Relaxed structures: P63mc ZnO(11-20) on Pna21 CdP2(110)

2 cells of ZnO(11-20) on 1 of CdP2(110), with [0001] along [001]; the film is strained by +0.9% and −0.6% in the plane and −0.2% along its normal. The learned potential PET-MAD placed the film on the substrate, for up to three pairs of terminations. DFT then relaxed up to 6 Å on each side of the interface, with the rest of the substrate held and the rest of the film rigid, and the same atoms of each slab alone.

The interface (16 Cd, 56 O, 32 P and 56 Zn atoms), relaxed in r2SCAN+rVV10:
160
Lattice="5.1701 0 0 0 11.2949 0 0 0 53.76" pbc="T T F"
P 3.221 9.581 7.049
P 0.976 3.794 7.114
Cd 5.105 5.993 7.089
P 4.309 2.544 7.323
Cd 4.967 0.154 7.572
P 4.224 8.005 8.123
P 1.794 10.247 8.623
P 1.817 4.218 9.108
P 3.459 2.763 9.304
P 0.753 8.547 9.446
Cd 2.494 6.636 9.546
Cd 2.604 0.572 10.422
Cd 0.042 3.711 10.928
Cd 0.003 8.829 11.888
P 0.772 1.453 12.011
P 3.357 6.992 11.951
P 4.375 11.218 12.212
P 4.375 5.267 12.77
P 1.79 7.653 13.346
P 1.79 1.702 13.904
P 3.357 0.171 14.105
Cd 2.588 4.091 14.227
P 0.772 5.928 14.165
Cd 2.588 9.221 15.178
Cd 0.003 1.115 15.682
Cd 0.003 6.245 16.633
P 3.357 4.408 16.696
P 0.772 10.164 16.755
P 4.375 8.634 16.956
P 4.375 2.683 17.514
P 1.79 5.069 18.091
P 1.79 10.413 18.648
P 3.357 8.882 18.849
P 0.772 3.344 18.909
Cd 2.588 1.507 18.972
Cd 2.6 6.636 19.939
Cd 5.165 9.815 20.514
Cd 5.037 3.621 21.273
P 3.363 1.693 21.41
P 0.799 7.522 21.555
P 4.369 6.003 21.728
P 4.339 0.072 22.473
P 1.714 2.476 22.603
P 1.853 7.748 23.444
P 3.615 6.409 23.731
Cd 2.253 10.241 23.682
P 0.75 0.981 23.781
Cd 2.032 4.519 23.986
O 0.757 4.158 25.749
Zn 1.289 2.212 25.8
O 3.207 2.408 25.833
Zn 1.333 7.984 25.775
O 0.804 9.881 25.778
Zn 4.041 4.088 25.952
O 3.254 8.125 25.988
Zn 4.139 9.745 26.103
O 0.734 7.002 27.346
O 0.697 1.365 27.437
Zn 3.894 1.44 27.362
Zn 1.359 5.139 27.363
O 3.331 5.164 27.392
Zn 3.926 7.028 27.399
Zn 1.37 10.806 27.393
O 3.333 10.866 27.441
Zn 1.34 2.336 29.019
O 3.309 2.351 29.024
O 0.733 4.213 28.981
Zn 3.927 4.206 29.03
Zn 1.352 7.962 28.976
O 3.323 7.979 29.034
O 0.733 9.833 28.994
Zn 3.927 9.846 29.047
O 0.727 1.371 30.615
Zn 3.923 1.379 30.613
Zn 1.336 5.152 30.612
O 3.311 5.158 30.619
O 0.738 7.023 30.598
Zn 3.934 7.023 30.626
Zn 1.33 10.794 30.61
O 3.305 10.809 30.625
Zn 1.335 2.327 32.223
O 3.313 2.325 32.222
O 0.727 4.2 32.223
Zn 3.92 4.198 32.222
Zn 1.335 7.974 32.223
O 3.313 7.973 32.222
O 0.727 9.847 32.223
Zn 3.92 9.846 32.222
O 0.727 1.376 33.836
Zn 3.92 1.375 33.835
O 3.313 5.149 33.835
Zn 1.335 5.15 33.836
O 0.727 7.024 33.836
Zn 3.92 7.022 33.835
Zn 1.335 10.798 33.836
O 3.313 10.796 33.835
Zn 1.335 2.327 35.449
O 3.313 2.325 35.448
O 0.727 4.2 35.449
Zn 3.92 4.198 35.448
Zn 1.335 7.974 35.449
O 3.313 7.973 35.448
O 0.727 9.847 35.449
Zn 3.92 9.846 35.448
O 0.727 1.376 37.062
Zn 3.92 1.375 37.061
O 3.313 5.149 37.061
Zn 1.335 5.15 37.062
O 0.727 7.024 37.062
Zn 3.92 7.022 37.061
Zn 1.335 10.798 37.062
O 3.313 10.796 37.061
Zn 1.335 2.327 38.674
O 3.313 2.325 38.674
O 0.727 4.2 38.675
Zn 3.92 4.198 38.674
Zn 1.335 7.974 38.674
O 3.313 7.973 38.674
O 0.727 9.847 38.675
Zn 3.92 9.846 38.674
O 0.727 1.376 40.288
Zn 3.92 1.375 40.287
O 3.313 5.149 40.287
Zn 1.335 5.15 40.287
O 0.727 7.024 40.288
Zn 3.92 7.022 40.287
Zn 1.335 10.798 40.287
O 3.313 10.796 40.287
Zn 1.335 2.327 41.9
O 3.313 2.325 41.9
O 0.727 4.2 41.901
Zn 3.92 4.198 41.9
Zn 1.335 7.974 41.9
O 3.313 7.973 41.9
O 0.727 9.847 41.901
Zn 3.92 9.846 41.9
O 0.737 1.391 43.52
Zn 3.931 1.359 43.486
O 3.322 5.137 43.518
Zn 1.346 5.167 43.485
O 0.737 7.038 43.52
Zn 3.931 7.007 43.486
Zn 1.346 10.814 43.485
O 3.322 10.784 43.518
O 3.309 2.307 45.113
O 0.724 4.225 45.114
O 3.309 7.954 45.113
O 0.724 9.872 45.114
Zn 1.339 2.368 45.166
Zn 3.924 4.162 45.168
Zn 1.339 8.016 45.166
Zn 3.924 9.81 45.168
Zn 4.058 1.157 46.483
Zn 1.47 5.377 46.481
Zn 4.058 6.804 46.483
Zn 1.47 11.024 46.481
O 0.712 1.42 46.73
O 3.295 5.116 46.729
O 0.712 7.068 46.73
O 3.295 10.764 46.729

The strained slab of P63mc ZnO(11-20) alone (56 O and 56 Zn atoms), relaxed in r2SCAN+rVV10:
112
Lattice="5.1701 0 0 0 11.2949 0 0 0 34.56" pbc="T T F"
O 3.268 2.271 6.808
O 0.682 4.223 6.808
O 3.268 7.919 6.808
O 0.681 9.87 6.808
Zn 1.442 2.534 7.058
Zn 4.027 3.961 7.06
Zn 1.442 8.18 7.057
Zn 4.027 9.608 7.059
Zn 3.893 1.32 8.371
O 0.693 1.381 8.426
O 3.279 5.113 8.428
Zn 1.307 5.172 8.37
O 0.695 7.029 8.425
Zn 3.893 6.968 8.37
Zn 1.307 10.82 8.37
O 3.28 10.76 8.428
O 3.292 2.297 10.018
O 0.708 4.195 10.017
O 3.293 7.944 10.017
O 0.708 9.842 10.017
Zn 1.314 2.323 10.055
Zn 3.9 4.166 10.056
Zn 1.314 7.971 10.055
Zn 3.9 9.813 10.056
O 0.701 1.355 11.643
Zn 3.892 1.354 11.631
Zn 1.307 5.133 11.632
O 3.285 5.134 11.644
O 0.7 7.002 11.642
Zn 3.892 7.002 11.631
Zn 1.306 10.78 11.632
O 3.285 10.782 11.643
Zn 1.311 2.308 13.244
O 3.289 2.306 13.244
O 0.704 4.181 13.245
Zn 3.896 4.179 13.244
Zn 1.311 7.955 13.244
O 3.289 7.954 13.244
O 0.704 9.828 13.245
Zn 3.896 9.827 13.244
O 0.704 1.357 14.858
Zn 3.896 1.356 14.857
Zn 1.311 5.131 14.857
O 3.289 5.13 14.857
O 0.704 7.005 14.858
Zn 3.896 7.003 14.857
Zn 1.311 10.779 14.857
O 3.289 10.777 14.857
Zn 1.311 2.308 16.47
O 3.289 2.306 16.47
O 0.704 4.181 16.471
Zn 3.896 4.179 16.47
Zn 1.311 7.955 16.47
O 3.289 7.954 16.47
O 0.704 9.828 16.471
Zn 3.896 9.827 16.47
O 0.704 1.357 18.084
Zn 3.896 1.356 18.083
Zn 1.311 5.131 18.083
O 3.289 5.13 18.083
O 0.704 7.005 18.084
Zn 3.896 7.003 18.083
Zn 1.311 10.779 18.083
O 3.289 10.777 18.083
Zn 1.311 2.308 19.696
O 3.289 2.306 19.696
O 0.704 4.181 19.697
Zn 3.896 4.179 19.696
Zn 1.311 7.955 19.696
O 3.289 7.954 19.696
O 0.704 9.828 19.697
Zn 3.896 9.827 19.696
O 0.704 1.357 21.31
Zn 3.896 1.356 21.309
Zn 1.311 5.131 21.309
O 3.289 5.13 21.309
O 0.704 7.005 21.31
Zn 3.896 7.003 21.309
Zn 1.311 10.779 21.309
O 3.289 10.777 21.309
Zn 1.311 2.308 22.922
O 3.289 2.306 22.922
O 0.704 4.181 22.922
Zn 3.896 4.179 22.922
Zn 1.311 7.955 22.922
O 3.289 7.954 22.922
O 0.704 9.828 22.922
Zn 3.896 9.827 22.922
Zn 3.908 1.34 24.508
O 0.714 1.372 24.541
Zn 1.323 5.148 24.507
O 3.299 5.118 24.54
O 0.714 7.019 24.541
Zn 3.908 6.988 24.508
Zn 1.323 10.795 24.507
O 3.299 10.765 24.54
O 3.285 2.288 26.134
O 0.7 4.206 26.136
O 3.285 7.935 26.134
O 0.7 9.853 26.136
Zn 1.315 2.349 26.188
Zn 3.9 4.143 26.189
Zn 1.315 7.997 26.188
Zn 3.9 9.791 26.189
Zn 4.034 1.137 27.505
Zn 1.446 5.358 27.503
Zn 4.034 6.785 27.505
Zn 1.446 11.005 27.503
O 0.688 1.401 27.752
O 3.272 5.097 27.75
O 0.688 7.049 27.752
O 3.272 10.745 27.75
